Relaxed surfaces of CaNiPd3O8 (R-3m)

Miller indices refer to the conventional cell with roughly a = 6.1 Å, c = 16.5 Å. A slab's termination, or an adsorbate's site, needn't be the most stable one. Unless it was free, the lattice is the bulk crystal's, which may come from another functional.

A (0001) slab (4 Ca, 4 Ni, 32 O and 12 Pd atoms), relaxed in r2SCAN:
52
Lattice="6.0437 0 0 0 10.4679 0 0 0 25.9996" pbc="T T F"
Ca 3.022 5.275 7.809
O 0 3.504 9.22
O 3.022 3.556 9.165
O 1.542 6.095 9.173
O 4.502 6.095 9.173
O 3.022 8.708 9.245
O 1.495 0.858 9.257
O 4.549 0.858 9.257
O 0 8.728 9.263
Pd 0 1.73 10.221
Pd 1.502 4.358 10.248
Pd 4.541 4.358 10.248
Pd 1.502 9.6 10.233
Pd 4.541 9.6 10.233
Ni 3.022 1.711 10.274
Ni 0 7.012 10.298
Pd 3.022 6.993 10.264
O 0 0.008 11.238
O 3.022 5.224 11.249
O 1.47 2.668 11.279
O 4.573 2.668 11.279
O 0 5.162 11.289
O 1.577 7.864 11.309
O 4.467 7.864 11.309
O 3.022 10.412 11.297
Ca 0 3.422 13.009
Ca 3.022 8.791 12.991
O 0 1.8 14.702
O 1.445 4.349 14.691
O 4.598 4.349 14.691
O 3.022 7.05 14.71
O 1.551 9.545 14.72
O 4.492 9.545 14.72
O 3.022 1.737 14.762
O 0 6.989 14.75
Ni 0 0.034 15.725
Pd 0 5.219 15.736
Ni 3.022 5.2 15.702
Pd 3.022 0.015 15.779
Pd 1.52 2.613 15.767
Pd 4.524 2.613 15.767
Pd 1.519 7.854 15.751
Pd 4.524 7.854 15.751
O 1.527 0.887 16.742
O 4.517 0.887 16.742
O 3.022 3.485 16.737
O 0 3.504 16.755
O 1.48 6.118 16.826
O 4.563 6.118 16.826
O 0 8.657 16.835
O 3.022 8.708 16.78
Ca 0 6.938 18.19

A (0001) slab (4 Ca, 4 Ni, 32 O and 12 Pd atoms, net moment 1.9 μB), relaxed in r2SCAN with the first 18 atoms held:
52
Lattice="6.0437 0 0 0 10.4679 0 0 0 24.2972" pbc="T T F"
Ca 0 3.489 11.297
Ca 3.022 8.723 11.297
O 3.022 1.745 13.042
O 0 1.801 13
O 1.462 4.333 13
O 4.582 4.333 13
O 0 6.979 13.042
O 3.022 7.035 13
O 1.56 9.567 13
O 4.484 9.567 13
Ni 0 0 14.042
Pd 3.022 0 14.042
Pd 1.511 2.617 14.042
Pd 4.533 2.617 14.042
Pd 0 5.234 14.042
Ni 3.022 5.234 14.042
Pd 1.511 7.851 14.042
Pd 4.533 7.851 14.042
O 0 3.441 7.643
O 3.022 8.674 7.646
O 1.503 0.837 7.665
O 4.54 0.837 7.665
O 3.022 3.33 7.73
O 1.513 6.081 7.664
O 4.53 6.081 7.664
O 0 8.547 7.737
Pd 0 1.689 8.626
Pd 1.517 4.318 8.615
Pd 4.526 4.318 8.615
Pd 3.022 6.924 8.626
Pd 1.504 9.547 8.619
Pd 4.54 9.547 8.619
Ni 3.022 1.695 8.672
Ni 0 6.928 8.675
O 3.022 0.008 9.604
O 3.022 5.181 9.627
O 0 5.256 9.599
O 0 10.413 9.63
O 1.464 2.593 9.689
O 4.579 2.593 9.689
O 1.555 7.817 9.692
O 4.489 7.817 9.692
O 1.539 0.89 15.133
O 4.505 0.89 15.133
O 0 3.491 15.117
O 3.022 3.457 15.133
O 1.482 6.122 15.133
O 4.562 6.122 15.133
O 0 8.69 15.132
O 3.022 8.724 15.117
Ca 3.022 1.744 16.483
Ca 0 6.979 16.484
